Relaxed structures from a DFT study of SiCl2I adsorbed on Si-terminated NbSi2(10-12)

They can include metastable forms and reference structures, such as a clean host or a free molecule. Learned potentials proposed many of the starting structures, and made any amorphous part.

A slab (Cl2INb27Si61), relaxed in rev-vdW-DF2 with the first 45 atoms held:
91
Lattice="14.3393 0 0 -4.658 10.7008 0 0 0 25" pbc="T T F"
Si 10.837 1.617 6
Si 6.56 2.243 6.037
Si -0.275 5.184 6
Si 9.787 5.81 6.037
Si 2.952 8.751 6
Si -1.325 9.377 6.037
Si 13.782 0.504 6.487
Si 2.67 4.071 6.487
Si 5.897 7.638 6.487
Nb 8.364 0.541 6.881
Si 4.105 1.081 6.863
Nb 11.592 4.108 6.881
Si 7.332 4.648 6.863
Nb 0.479 7.674 6.881
Si 10.559 8.215 6.863
Nb 0.284 2.986 7.313
Nb 3.511 6.553 7.313
Nb 6.738 10.12 7.313
Nb 1.702 0.082 7.744
Nb 4.929 3.648 7.744
Nb 8.156 7.215 7.744
Si 9.119 3.031 7.763
Si -1.993 6.598 7.763
Si 1.234 10.165 7.763
Si 12.238 1.901 8.138
Si 1.126 5.468 8.138
Si 4.353 9.035 8.138
Si 6.803 2.023 8.588
Si 2.526 2.649 8.626
Si 10.03 5.59 8.588
Si 5.753 6.216 8.626
Si -1.082 9.157 8.588
Si 8.981 9.783 8.626
Si 9.748 0.911 9.076
Si -1.364 4.478 9.076
Si 1.863 8.045 9.076
Nb 4.331 0.947 9.47
Si 0.071 1.487 9.451
Nb 7.558 4.514 9.47
Si 3.298 5.054 9.451
Nb 10.785 8.081 9.47
Si 6.525 8.621 9.451
Nb 10.589 3.393 9.901
Nb -0.523 6.96 9.901
Nb 2.704 10.526 9.901
Nb 12.008 0.49 10.314
Si 5.079 3.419 10.326
Nb 0.896 4.057 10.309
Si 8.335 7.003 10.344
Nb 4.111 7.632 10.303
Si -2.799 10.556 10.323
Si 8.218 2.305 10.713
Si 11.439 5.889 10.731
Si 0.329 9.438 10.709
Si 12.844 3.062 11.159
Si 5.92 5.976 11.186
Si 1.723 6.635 11.178
Si 4.942 10.2 11.183
Si 2.731 2.43 11.259
Si 9.178 9.546 11.256
Si 5.706 1.324 11.713
Si 8.941 4.914 11.718
Si -2.185 8.457 11.705
Nb 0.315 1.374 12.039
Nb 3.532 4.948 12.036
Nb 6.739 8.507 12.026
Si 10.467 1.862 12.199
Si -0.63 5.446 12.192
Si 2.572 9.028 12.209
Nb 3.358 0.202 12.414
Nb 6.582 3.778 12.423
Nb 9.793 7.345 12.515
Nb 7.962 0.868 12.863
Si 1.163 3.794 12.946
Nb 11.219 4.421 12.877
Si 4.382 7.34 12.939
Nb 0.076 8.015 12.862
Si 12.258 0.169 12.963
Si 4.207 2.634 13.216
Si 7.315 6.223 13.173
Si -3.669 9.8 13.197
Si 12.8 2.527 13.527
Si 8.905 3.237 13.528
Si 1.71 6.179 13.577
Si -2.133 6.835 13.575
Si 4.89 9.7 13.582
Si 1.03 10.426 13.604
Si 10.929 4.724 15.418
I 9.188 6.816 15.516
Cl 10.004 3.326 16.692
Cl -1.895 5.456 16.68

A slab (Cl2INb27Si61), relaxed in rev-vdW-DF2 with the first 45 atoms held:
91
Lattice="14.3393 0 0 -4.658 10.7008 0 0 0 25" pbc="T T F"
Si 10.837 1.617 6
Si 6.56 2.243 6.037
Si -0.275 5.184 6
Si 9.787 5.81 6.037
Si 2.952 8.751 6
Si -1.325 9.377 6.037
Si 13.782 0.504 6.487
Si 2.67 4.071 6.487
Si 5.897 7.638 6.487
Nb 8.364 0.541 6.881
Si 4.105 1.081 6.863
Nb 11.592 4.108 6.881
Si 7.332 4.648 6.863
Nb 0.479 7.674 6.881
Si 10.559 8.215 6.863
Nb 0.284 2.986 7.313
Nb 3.511 6.553 7.313
Nb 6.738 10.12 7.313
Nb 1.702 0.082 7.744
Nb 4.929 3.648 7.744
Nb 8.156 7.215 7.744
Si 9.119 3.031 7.763
Si -1.993 6.598 7.763
Si 1.234 10.165 7.763
Si 12.238 1.901 8.138
Si 1.126 5.468 8.138
Si 4.353 9.035 8.138
Si 6.803 2.023 8.588
Si 2.526 2.649 8.626
Si 10.03 5.59 8.588
Si 5.753 6.216 8.626
Si -1.082 9.157 8.588
Si 8.981 9.783 8.626
Si 9.748 0.911 9.076
Si -1.364 4.478 9.076
Si 1.863 8.045 9.076
Nb 4.331 0.947 9.47
Si 0.071 1.487 9.451
Nb 7.558 4.514 9.47
Si 3.298 5.054 9.451
Nb 10.785 8.081 9.47
Si 6.525 8.621 9.451
Nb 10.589 3.393 9.901
Nb -0.523 6.96 9.901
Nb 2.704 10.526 9.901
Nb 12.011 0.489 10.314
Si 5.079 3.417 10.325
Nb 0.897 4.055 10.307
Si 8.338 7.004 10.349
Nb 4.112 7.632 10.302
Si -2.8 10.558 10.323
Si 8.219 2.305 10.714
Si 11.438 5.892 10.735
Si 0.332 9.438 10.705
Si 12.848 3.055 11.158
Si 5.923 5.975 11.174
Si 1.725 6.632 11.176
Si 4.944 10.201 11.183
Si 2.732 2.429 11.258
Si 9.185 9.544 11.269
Si 5.705 1.324 11.715
Si 8.93 4.921 11.719
Si -2.19 8.466 11.7
Nb 0.317 1.373 12.04
Nb 3.533 4.948 12.036
Nb 6.741 8.508 12.031
Si 10.472 1.865 12.203
Si -0.628 5.442 12.197
Si 2.575 9.031 12.212
Nb 3.357 0.202 12.414
Nb 6.58 3.777 12.418
Nb 9.803 7.339 12.532
Nb 0.086 8.023 12.849
Nb 7.964 0.87 12.866
Si 1.165 3.798 12.947
Nb 11.208 4.43 12.875
Si 4.387 7.342 12.935
Si 12.265 0.182 12.96
Si 4.201 2.634 13.217
Si 7.255 6.222 13.168
Si -3.667 9.79 13.222
Si 12.813 2.554 13.536
Si 8.899 3.241 13.526
Si 1.723 6.189 13.576
Si -2.114 6.838 13.576
Si 4.891 9.702 13.583
Si 1.031 10.427 13.607
Si 10.662 5.043 15.319
Cl 9.256 6.768 15.261
I -1.826 6.143 16.711
Cl 9.753 3.828 16.773

A slab (Cl2INb27Si61), relaxed in rev-vdW-DF2 with the first 45 atoms held:
91
Lattice="14.3393 0 0 -4.658 10.7008 0 0 0 25" pbc="T T F"
Si 10.837 1.617 6
Si 6.56 2.243 6.037
Si -0.275 5.184 6
Si 9.787 5.81 6.037
Si 2.952 8.751 6
Si -1.325 9.377 6.037
Si 13.782 0.504 6.487
Si 2.67 4.071 6.487
Si 5.897 7.638 6.487
Nb 8.364 0.541 6.881
Si 4.105 1.081 6.863
Nb 11.592 4.108 6.881
Si 7.332 4.648 6.863
Nb 0.479 7.674 6.881
Si 10.559 8.215 6.863
Nb 0.284 2.986 7.313
Nb 3.511 6.553 7.313
Nb 6.738 10.12 7.313
Nb 1.702 0.082 7.744
Nb 4.929 3.648 7.744
Nb 8.156 7.215 7.744
Si 9.119 3.031 7.763
Si -1.993 6.598 7.763
Si 1.234 10.165 7.763
Si 12.238 1.901 8.138
Si 1.126 5.468 8.138
Si 4.353 9.035 8.138
Si 6.803 2.023 8.588
Si 2.526 2.649 8.626
Si 10.03 5.59 8.588
Si 5.753 6.216 8.626
Si -1.082 9.157 8.588
Si 8.981 9.783 8.626
Si 9.748 0.911 9.076
Si -1.364 4.478 9.076
Si 1.863 8.045 9.076
Nb 4.331 0.947 9.47
Si 0.071 1.487 9.451
Nb 7.558 4.514 9.47
Si 3.298 5.054 9.451
Nb 10.785 8.081 9.47
Si 6.525 8.621 9.451
Nb 10.589 3.393 9.901
Nb -0.523 6.96 9.901
Nb 2.704 10.526 9.901
Nb 12.006 0.497 10.301
Si 5.083 3.424 10.327
Nb 0.896 4.062 10.31
Si 8.307 6.992 10.319
Nb 4.119 7.625 10.308
Si -2.797 10.568 10.325
Si 8.218 2.303 10.712
Si 11.45 5.886 10.706
Si 0.335 9.438 10.712
Si 12.857 3.088 11.147
Si 1.722 6.636 11.184
Si 9.179 9.566 11.245
Si 4.949 10.197 11.181
Si 2.727 2.435 11.262
Si 5.953 5.995 11.253
Si 5.71 1.327 11.713
Si 8.944 4.903 11.711
Si -2.171 8.478 11.686
Nb 0.3 1.381 12.046
Nb 3.537 4.95 12.041
Nb 6.759 8.505 12.036
Si 10.471 1.87 12.227
Si -0.644 5.472 12.218
Si 2.578 9.036 12.219
Nb 3.359 0.208 12.412
Nb 6.592 3.773 12.414
Nb 9.811 7.348 12.394
Si 12.273 0.166 12.905
Nb 7.973 0.882 12.871
Nb 11.225 4.456 12.879
Si 4.381 7.355 12.945
Nb 0.076 8.027 12.869
Si 1.155 3.799 12.951
Si 4.201 2.636 13.214
Si 7.42 6.196 13.212
Si -3.681 9.761 13.209
Si 12.753 2.477 13.574
Si 8.919 3.28 13.574
Si 1.705 6.181 13.581
Si -2.2 6.885 13.587
Si 4.92 9.725 13.58
Si 1.032 10.436 13.609
Si 11.635 4.494 15.429
I 12.265 1.953 16.235
Cl -0.978 5.342 16.29
Cl 10.155 5.005 16.812

A slab (Cl2INb27Si61), relaxed in rev-vdW-DF2 with the first 45 atoms held:
91
Lattice="14.3393 0 0 -4.658 10.7008 0 0 0 25" pbc="T T F"
Si 10.837 1.617 6
Si 6.56 2.243 6.037
Si -0.275 5.184 6
Si 9.787 5.81 6.037
Si 2.952 8.751 6
Si -1.325 9.377 6.037
Si 13.782 0.504 6.487
Si 2.67 4.071 6.487
Si 5.897 7.638 6.487
Nb 8.364 0.541 6.881
Si 4.105 1.081 6.863
Nb 11.592 4.108 6.881
Si 7.332 4.648 6.863
Nb 0.479 7.674 6.881
Si 10.559 8.215 6.863
Nb 0.284 2.986 7.313
Nb 3.511 6.553 7.313
Nb 6.738 10.12 7.313
Nb 1.702 0.082 7.744
Nb 4.929 3.648 7.744
Nb 8.156 7.215 7.744
Si 9.119 3.031 7.763
Si -1.993 6.598 7.763
Si 1.234 10.165 7.763
Si 12.238 1.901 8.138
Si 1.126 5.468 8.138
Si 4.353 9.035 8.138
Si 6.803 2.023 8.588
Si 2.526 2.649 8.626
Si 10.03 5.59 8.588
Si 5.753 6.216 8.626
Si -1.082 9.157 8.588
Si 8.981 9.783 8.626
Si 9.748 0.911 9.076
Si -1.364 4.478 9.076
Si 1.863 8.045 9.076
Nb 4.331 0.947 9.47
Si 0.071 1.487 9.451
Nb 7.558 4.514 9.47
Si 3.298 5.054 9.451
Nb 10.785 8.081 9.47
Si 6.525 8.621 9.451
Nb 10.589 3.393 9.901
Nb -0.523 6.96 9.901
Nb 2.704 10.526 9.901
Nb 11.997 0.497 10.303
Si 5.084 3.423 10.322
Nb 0.898 4.054 10.314
Si 8.307 6.985 10.326
Nb 4.123 7.623 10.307
Si -2.776 10.567 10.345
Si 8.214 2.305 10.707
Si 11.449 5.874 10.716
Si 0.326 9.458 10.725
Si 12.829 3.066 11.187
Si 1.734 6.62 11.154
Si 9.152 9.541 11.181
Si 4.953 10.199 11.175
Si 2.728 2.411 11.265
Si 5.957 5.996 11.259
Si 5.694 1.327 11.708
Si 8.933 4.889 11.709
Si -2.18 8.488 11.719
Nb 0.289 1.375 12.03
Nb 3.542 4.94 12.039
Nb 6.761 8.512 12.038
Si 10.458 1.892 12.21
Si -0.645 5.437 12.213
Si 2.598 9.011 12.189
Nb 6.583 3.767 12.411
Nb 9.812 7.341 12.419
Nb 3.341 0.205 12.515
Si 12.277 0.202 12.937
Nb 7.966 0.881 12.857
Nb 11.186 4.43 12.857
Si 4.391 7.362 12.943
Nb 0.103 8.005 12.866
Si 1.144 3.757 12.962
Si 4.211 2.658 13.214
Si 7.438 6.198 13.214
Si -3.847 9.787 13.171
Si 1.706 6.129 13.534
Si 12.767 2.557 13.587
Si 8.913 3.296 13.603
Si -2.214 6.8 13.563
Si 4.942 9.749 13.573
Si 1.11 10.405 13.57
Si -0.448 8.572 15.308
Cl -1.795 10.33 15.312
I -1.878 6.885 16.645
Cl 0.936 9.13 16.783

A slab (Cl2INb27Si61), relaxed in rev-vdW-DF2 with the first 45 atoms held:
91
Lattice="14.3393 0 0 -4.658 10.7008 0 0 0 25" pbc="T T F"
Si 10.837 1.617 6
Si 6.56 2.243 6.037
Si -0.275 5.184 6
Si 9.787 5.81 6.037
Si 2.952 8.751 6
Si -1.325 9.377 6.037
Si 13.782 0.504 6.487
Si 2.67 4.071 6.487
Si 5.897 7.638 6.487
Nb 8.364 0.541 6.881
Si 4.105 1.081 6.863
Nb 11.592 4.108 6.881
Si 7.332 4.648 6.863
Nb 0.479 7.674 6.881
Si 10.559 8.215 6.863
Nb 0.284 2.986 7.313
Nb 3.511 6.553 7.313
Nb 6.738 10.12 7.313
Nb 1.702 0.082 7.744
Nb 4.929 3.648 7.744
Nb 8.156 7.215 7.744
Si 9.119 3.031 7.763
Si -1.993 6.598 7.763
Si 1.234 10.165 7.763
Si 12.238 1.901 8.138
Si 1.126 5.468 8.138
Si 4.353 9.035 8.138
Si 6.803 2.023 8.588
Si 2.526 2.649 8.626
Si 10.03 5.59 8.588
Si 5.753 6.216 8.626
Si -1.082 9.157 8.588
Si 8.981 9.783 8.626
Si 9.748 0.911 9.076
Si -1.364 4.478 9.076
Si 1.863 8.045 9.076
Nb 4.331 0.947 9.47
Si 0.071 1.487 9.451
Nb 7.558 4.514 9.47
Si 3.298 5.054 9.451
Nb 10.785 8.081 9.47
Si 6.525 8.621 9.451
Nb 10.589 3.393 9.901
Nb -0.523 6.96 9.901
Nb 2.704 10.526 9.901
Si 5.073 3.414 10.321
Nb 0.901 4.048 10.305
Si 8.323 6.987 10.346
Nb 4.109 7.631 10.298
Si -2.799 10.577 10.318
Nb 12.023 0.534 10.432
Si 8.186 2.307 10.701
Si 11.432 5.848 10.737
Si 0.344 9.444 10.701
Si 9.257 9.523 11.132
Si 12.868 3.14 11.185
Si 5.921 5.965 11.164
Si 1.726 6.617 11.158
Si 4.966 10.222 11.213
Si 2.747 2.435 11.257
Si 5.691 1.327 11.717
Si -2.173 8.493 11.673
Si 8.934 4.905 11.763
Nb 0.347 1.375 11.997
Nb 3.531 4.944 12.033
Nb 6.727 8.48 12.036
Si 10.302 1.895 12.105
Si -0.615 5.429 12.232
Si 2.583 9.032 12.207
Nb 3.348 0.203 12.424
Nb 6.566 3.767 12.411
Nb 9.757 7.358 12.513
Nb 0.101 8.034 12.823
Nb 7.939 0.874 12.872
Nb 11.203 4.411 12.912
Si 4.37 7.336 12.929
Si 1.172 3.774 12.963
Si 4.195 2.631 13.235
Si 7.225 6.195 13.172
Si -3.691 9.826 13.244
Si 8.142 10.372 13.166
Si 12.437 2.003 13.266
Si -2.151 6.869 13.485
Si 8.862 3.246 13.591
Si 1.758 6.213 13.555
Si 4.828 9.663 13.59
Si 1.02 10.414 13.601
Cl 11.739 4.393 15.611
I 9.111 6.99 15.56
Si -2.698 6.549 15.726
Cl -1.943 7.086 17.578
